Relaxed structures from a DFT study of these cases:
- Pd on Ru's site in RuAl (Pm-3m)
- Pd on Al's site in RuAl (Pm-3m)

They can include metastable forms and reference structures, such as a clean host or a free molecule. Learned potentials proposed many of the starting structures, and made any amorphous part.

A periodic cell (Al108PdRu107), relaxed in r2SCAN:
216
Lattice="8.9509 8.9509 8.9509 -8.9509 8.9509 -8.9509 -8.9509 -8.9509 8.9509" pbc="T T T"
Al -7.43 7.43 -7.43
Ru -8.951 5.965 -5.965
Ru -5.958 5.958 -5.958
Ru -5.965 8.951 -5.965
Al -10.441 4.473 -4.473
Al -7.461 4.473 -4.473
Al -4.475 4.475 -4.475
Al -7.461 7.461 -4.479
Al -4.473 7.461 -4.473
Al -4.473 10.441 -4.473
Ru -11.935 2.982 -2.982
Ru -8.951 2.981 -2.981
Ru -5.967 2.982 -2.982
Ru -2.993 2.993 -2.993
Ru -8.951 5.967 -2.983
Ru -5.969 5.969 -2.984
Ru -2.982 5.967 -2.982
Ru -5.967 8.951 -2.983
Ru -2.981 8.951 -2.981
Ru -2.982 11.935 -2.982
Al -13.43 1.49 -1.49
Al -10.444 1.489 -1.489
Al -7.457 1.489 -1.489
Al -4.471 1.49 -1.49
Al -1.521 1.521 -1.521
Al -10.443 4.475 -1.492
Al -7.459 4.475 -1.492
Al -4.478 4.478 -1.49
Al -1.49 4.471 -1.49
Al -7.462 7.462 -1.493
Al -4.475 7.459 -1.492
Al -1.489 7.457 -1.489
Al -4.475 10.443 -1.492
Al -1.489 10.444 -1.489
Al -1.49 13.43 -1.49
Ru -14.94 0 0
Ru -11.938 0 0
Ru -8.951 0 0
Ru -5.963 0 0
Ru -2.962 0 0
Pd 0 0 0
Ru -11.934 2.984 0
Ru -8.951 2.985 0
Ru -5.968 2.984 0
Ru -2.986 2.986 0
Ru 0 2.962 0
Ru -8.951 5.966 0
Ru -5.97 5.97 0
Ru -2.984 5.968 0
Ru 0 5.963 0
Ru -5.966 8.951 0
Ru -2.985 8.951 0
Ru 0 8.951 0
Ru -2.984 11.934 0
Ru 0 11.938 0
Ru 0 14.94 0
Al -13.43 -1.49 1.49
Al -10.444 -1.489 1.489
Al -7.457 -1.489 1.489
Al -4.471 -1.49 1.49
Al -1.521 -1.521 1.521
Al -13.43 1.49 1.49
Al -10.444 1.489 1.489
Al -7.457 1.489 1.489
Al -4.471 1.49 1.49
Al -1.521 1.521 1.521
Al 1.521 1.521 1.521
Al -10.443 4.475 1.492
Al -7.459 4.475 1.492
Al -4.478 4.478 1.49
Al -1.49 4.471 1.49
Al 1.49 4.471 1.49
Al -7.462 7.462 1.493
Al -4.475 7.459 1.492
Al -1.489 7.457 1.489
Al 1.489 7.457 1.489
Al -4.475 10.443 1.492
Al -1.489 10.444 1.489
Al 1.489 10.444 1.489
Al -1.49 13.43 1.49
Al 1.49 13.43 1.49
Ru -11.935 -2.982 2.982
Ru -8.951 -2.981 2.981
Ru -5.967 -2.982 2.982
Ru -2.993 -2.993 2.993
Ru -11.934 0 2.984
Ru -8.951 0 2.985
Ru -5.968 0 2.984
Ru -2.986 0 2.986
Ru 0 0 2.962
Ru -11.935 2.982 2.982
Ru -8.951 2.981 2.981
Ru -5.967 2.982 2.982
Ru -2.993 2.993 2.993
Ru 0 2.986 2.986
Ru 2.993 2.993 2.993
Ru -8.951 5.967 2.983
Ru -5.969 5.969 2.984
Ru -2.982 5.967 2.982
Ru 0 5.968 2.984
Ru 2.982 5.967 2.982
Ru -5.967 8.951 2.983
Ru -2.981 8.951 2.981
Ru 0 8.951 2.985
Ru 2.981 8.951 2.981
Ru -2.982 11.935 2.982
Ru 0 11.934 2.984
Ru 2.982 11.935 2.982
Al -10.441 -4.473 4.473
Al -7.461 -4.473 4.473
Al -4.475 -4.475 4.475
Al -10.443 -1.492 4.475
Al -7.459 -1.492 4.475
Al -4.478 -1.49 4.478
Al -1.49 -1.49 4.471
Al -10.443 1.492 4.475
Al -7.459 1.492 4.475
Al -4.478 1.49 4.478
Al -1.49 1.49 4.471
Al 1.49 1.49 4.471
Al -10.441 4.473 4.473
Al -7.461 4.473 4.473
Al -4.475 4.475 4.475
Al -1.49 4.478 4.478
Al 1.49 4.478 4.478
Al 4.475 4.475 4.475
Al -7.461 7.461 4.479
Al -4.473 7.461 4.473
Al -1.492 7.459 4.475
Al 1.492 7.459 4.475
Al 4.473 7.461 4.473
Al -4.473 10.441 4.473
Al -1.492 10.443 4.475
Al 1.492 10.443 4.475
Al 4.473 10.441 4.473
Ru -8.951 -5.965 5.965
Ru -5.958 -5.958 5.958
Ru -8.951 -2.983 5.967
Ru -5.969 -2.984 5.969
Ru -2.982 -2.982 5.967
Ru -8.951 0 5.966
Ru -5.97 0 5.97
Ru -2.984 0 5.968
Ru 0 0 5.963
Ru -8.951 2.983 5.967
Ru -5.969 2.984 5.969
Ru -2.982 2.982 5.967
Ru 0 2.984 5.968
Ru 2.982 2.982 5.967
Ru -8.951 5.965 5.965
Ru -5.958 5.958 5.958
Ru -2.984 5.969 5.969
Ru 0 5.97 5.97
Ru 2.984 5.969 5.969
Ru 5.958 5.958 5.958
Ru -5.965 8.951 5.965
Ru -2.983 8.951 5.967
Ru 0 8.951 5.966
Ru 2.983 8.951 5.967
Ru 5.965 8.951 5.965
Al -7.43 -7.43 7.43
Al -7.43 7.43 7.43
Al 7.43 7.43 7.43
Al -7.461 -4.479 7.461
Al -4.473 -4.473 7.461
Al -7.462 -1.493 7.462
Al -4.475 -1.492 7.459
Al -1.489 -1.489 7.457
Al -7.462 1.493 7.462
Al -4.475 1.492 7.459
Al -1.489 1.489 7.457
Al 1.489 1.489 7.457
Al -7.461 4.479 7.461
Al -4.473 4.473 7.461
Al -1.492 4.475 7.459
Al 1.492 4.475 7.459
Al 4.473 4.473 7.461
Al -4.479 7.461 7.461
Al -1.493 7.462 7.462
Al 1.493 7.462 7.462
Al 4.479 7.461 7.461
Ru -5.965 -5.965 8.951
Ru -5.967 -2.983 8.951
Ru -2.981 -2.981 8.951
Ru -5.966 0 8.951
Ru -2.985 0 8.951
Ru 0 0 8.951
Ru -5.967 2.983 8.951
Ru -2.981 2.981 8.951
Ru 0 2.985 8.951
Ru 2.981 2.981 8.951
Ru -5.965 5.965 8.951
Ru -2.983 5.967 8.951
Ru 0 5.966 8.951
Ru 2.983 5.967 8.951
Ru 5.965 5.965 8.951
Al -4.473 -4.473 10.441
Al -4.475 -1.492 10.443
Al -1.489 -1.489 10.444
Al -4.475 1.492 10.443
Al -1.489 1.489 10.444
Al 1.489 1.489 10.444
Al -4.473 4.473 10.441
Al -1.492 4.475 10.443
Al 1.492 4.475 10.443
Al 4.473 4.473 10.441
Ru -2.982 -2.982 11.935
Ru -2.984 0 11.934
Ru 0 0 11.938
Ru -2.982 2.982 11.935
Ru 0 2.984 11.934
Ru 2.982 2.982 11.935
Al -1.49 -1.49 13.43
Al -1.49 1.49 13.43
Al 1.49 1.49 13.43
Ru 0 0 14.94

A periodic cell (Al107PdRu108), relaxed in r2SCAN:
216
Lattice="8.9509 8.9509 8.9509 -8.9509 8.9509 -8.9509 -8.9509 -8.9509 8.9509" pbc="T T T"
Al -7.459 7.463 -7.459
Ru -8.955 5.973 -5.964
Ru -5.964 5.973 -5.964
Ru -5.954 8.937 -5.954
Al -10.442 4.475 -4.476
Al -7.459 4.477 -4.478
Al -4.476 4.475 -4.476
Al -4.46 7.443 -4.46
Al -7.459 7.453 -4.469
Al -4.469 10.443 -4.469
Ru -8.95 2.983 -2.984
Ru -5.968 2.983 -2.984
Ru -8.95 5.963 -2.98
Ru -5.969 5.963 -2.98
Ru -2.984 5.967 -2.984
Ru -5.964 8.947 -2.989
Ru -2.98 8.952 -2.98
Ru -2.98 11.933 -2.98
Al -10.444 1.492 -1.49
Al -7.459 1.492 -1.491
Al -4.474 1.492 -1.49
Al -10.443 4.475 -1.491
Al -7.459 4.472 -1.489
Al -4.476 4.475 -1.491
Al -1.508 4.491 -1.508
Al -7.459 7.461 -1.493
Al -4.476 7.46 -1.492
Al -1.491 7.459 -1.491
Al -4.478 10.443 -1.493
Al -1.489 10.443 -1.489
Al -1.491 13.426 -1.491
Ru -8.954 0.001 0.001
Ru -5.965 0.001 0.001
Ru -11.94 2.987 -0.004
Ru -8.954 2.983 0.001
Ru -5.965 2.983 0.001
Ru -2.978 2.987 -0.004
Ru -0.014 2.997 -0.014
Ru -8.95 5.967 0.001
Ru -5.968 5.967 0.001
Ru -2.988 5.971 0.001
Ru -0.004 5.962 -0.004
Ru 0.001 8.948 0.001
Ru -5.968 8.952 -0.003
Ru -2.984 8.952 0.001
Ru -2.984 11.934 0.001
Ru 0.001 11.937 0.001
Ru -0.004 14.924 -0.004
Al -10.444 -1.49 1.492
Al -7.459 -1.491 1.492
Al -4.474 -1.49 1.492
Al -13.431 1.492 1.492
Al -10.448 1.492 1.492
Al -7.459 1.492 1.492
Al -4.47 1.492 1.492
Al -1.488 1.492 1.492
Pd 1.492 1.492 1.492
Al -10.444 4.473 1.492
Al -7.459 4.475 1.492
Al -4.474 4.473 1.492
Al -1.498 4.482 1.492
Al 1.492 4.471 1.492
Al -7.459 7.46 1.492
Al -4.479 7.462 1.492
Al -1.49 7.458 1.492
Al 1.492 7.454 1.492
Al -4.476 10.443 1.492
Al -1.491 10.443 1.492
Al 1.492 10.443 1.492
Al -1.49 13.428 1.492
Al 1.492 13.432 1.492
Ru -8.95 -2.984 2.983
Ru -5.968 -2.984 2.983
Ru -11.94 -0.004 2.987
Ru -8.954 0.001 2.983
Ru -5.965 0.001 2.983
Ru -2.978 -0.004 2.987
Ru -0.014 -0.014 2.997
Ru -11.94 2.987 2.987
Ru -8.954 2.983 2.983
Ru -5.965 2.983 2.983
Ru -2.978 2.987 2.987
Ru -0.014 2.997 2.997
Ru 2.997 2.997 2.997
Ru -8.95 5.967 2.983
Ru -5.968 5.967 2.983
Ru -2.988 5.971 2.982
Ru -0.004 5.962 2.987
Ru 2.987 5.962 2.987
Ru 0.001 8.948 2.983
Ru 2.983 8.948 2.983
Ru -5.968 8.952 2.986
Ru -2.984 8.952 2.983
Ru -2.984 11.934 2.983
Ru 0.001 11.937 2.983
Ru 2.983 11.937 2.983
Al -10.442 -4.476 4.475
Al -7.459 -4.478 4.477
Al -4.476 -4.476 4.475
Al -10.443 -1.491 4.475
Al -7.459 -1.489 4.472
Al -4.476 -1.491 4.475
Al -1.508 -1.508 4.491
Al -10.444 1.492 4.473
Al -7.459 1.492 4.475
Al -4.474 1.492 4.473
Al -1.498 1.492 4.482
Al 1.492 1.492 4.471
Al -10.443 4.475 4.475
Al -7.459 4.472 4.472
Al -4.476 4.475 4.475
Al -1.508 4.491 4.491
Al 1.492 4.482 4.482
Al 4.491 4.491 4.491
Al -7.459 7.461 4.477
Al -4.476 7.46 4.475
Al -1.491 7.459 4.475
Al 1.492 7.458 4.473
Al 4.475 7.459 4.475
Al -4.478 10.443 4.477
Al -1.489 10.443 4.472
Al 1.492 10.443 4.475
Al 4.472 10.443 4.472
Ru -8.955 -5.964 5.973
Ru -5.964 -5.964 5.973
Ru -8.95 -2.98 5.963
Ru -5.969 -2.98 5.963
Ru -2.984 -2.984 5.967
Ru -8.95 0.001 5.967
Ru -5.968 0.001 5.967
Ru -2.988 0.001 5.971
Ru -0.004 -0.004 5.962
Ru -8.95 2.983 5.967
Ru -5.968 2.983 5.967
Ru -2.988 2.982 5.971
Ru -0.004 2.987 5.962
Ru 2.987 2.987 5.962
Ru -8.95 5.963 5.963
Ru -5.969 5.963 5.963
Ru -2.984 5.967 5.967
Ru 0.001 5.971 5.971
Ru 2.982 5.971 5.971
Ru 5.967 5.967 5.967
Ru -5.964 8.947 5.973
Ru -2.98 8.952 5.963
Ru 0.001 8.952 5.967
Ru 2.983 8.952 5.967
Ru 5.963 8.952 5.963
Ru -2.98 11.933 5.963
Ru 5.963 11.933 5.963
Al -4.46 -4.46 7.443
Al -4.46 7.443 7.443
Al 7.443 7.443 7.443
Al -7.459 -7.459 7.463
Al -7.459 -4.469 7.453
Al -7.459 -1.493 7.461
Al -4.476 -1.492 7.46
Al -1.491 -1.491 7.459
Al -7.459 1.492 7.46
Al -4.479 1.492 7.462
Al -1.49 1.492 7.458
Al 1.492 1.492 7.454
Al -7.459 4.477 7.461
Al -4.476 4.475 7.46
Al -1.491 4.475 7.459
Al 1.492 4.473 7.458
Al 4.475 4.475 7.459
Al -7.459 7.453 7.453
Al -1.492 7.46 7.46
Al 1.492 7.462 7.462
Al 4.475 7.46 7.46
Al -4.469 10.443 7.453
Al 7.453 10.443 7.453
Ru -5.954 -5.954 8.937
Ru -5.964 -2.989 8.947
Ru 0.001 0.001 8.948
Ru 0.001 2.983 8.948
Ru 2.983 2.983 8.948
Ru -5.964 5.973 8.947
Ru -5.954 8.937 8.937
Ru -2.989 8.947 8.947
Ru 5.973 8.947 8.947
Ru 8.937 8.937 8.937
Ru -2.98 -2.98 8.952
Ru -5.968 -0.003 8.952
Ru -2.984 0.001 8.952
Ru -5.968 2.986 8.952
Ru -2.984 2.983 8.952
Ru -2.98 5.963 8.952
Ru 0.001 5.967 8.952
Ru 2.983 5.967 8.952
Ru 5.963 5.963 8.952
Al -4.469 -4.469 10.443
Al -4.478 -1.493 10.443
Al -1.489 -1.489 10.443
Al -4.476 1.492 10.443
Al -1.491 1.492 10.443
Al 1.492 1.492 10.443
Al -4.478 4.477 10.443
Al -1.489 4.472 10.443
Al 1.492 4.475 10.443
Al 4.472 4.472 10.443
Al -4.469 7.453 10.443
Al 7.453 7.453 10.443
Ru -2.98 -2.98 11.933
Ru -2.984 0.001 11.934
Ru 0.001 0.001 11.937
Ru -2.984 2.983 11.934
Ru 0.001 2.983 11.937
Ru 2.983 2.983 11.937
Ru -2.98 5.963 11.933
Ru 5.963 5.963 11.933
Al -1.491 -1.491 13.426
Al -1.49 1.492 13.428
Al 1.492 1.492 13.432
Ru -0.004 -0.004 14.924
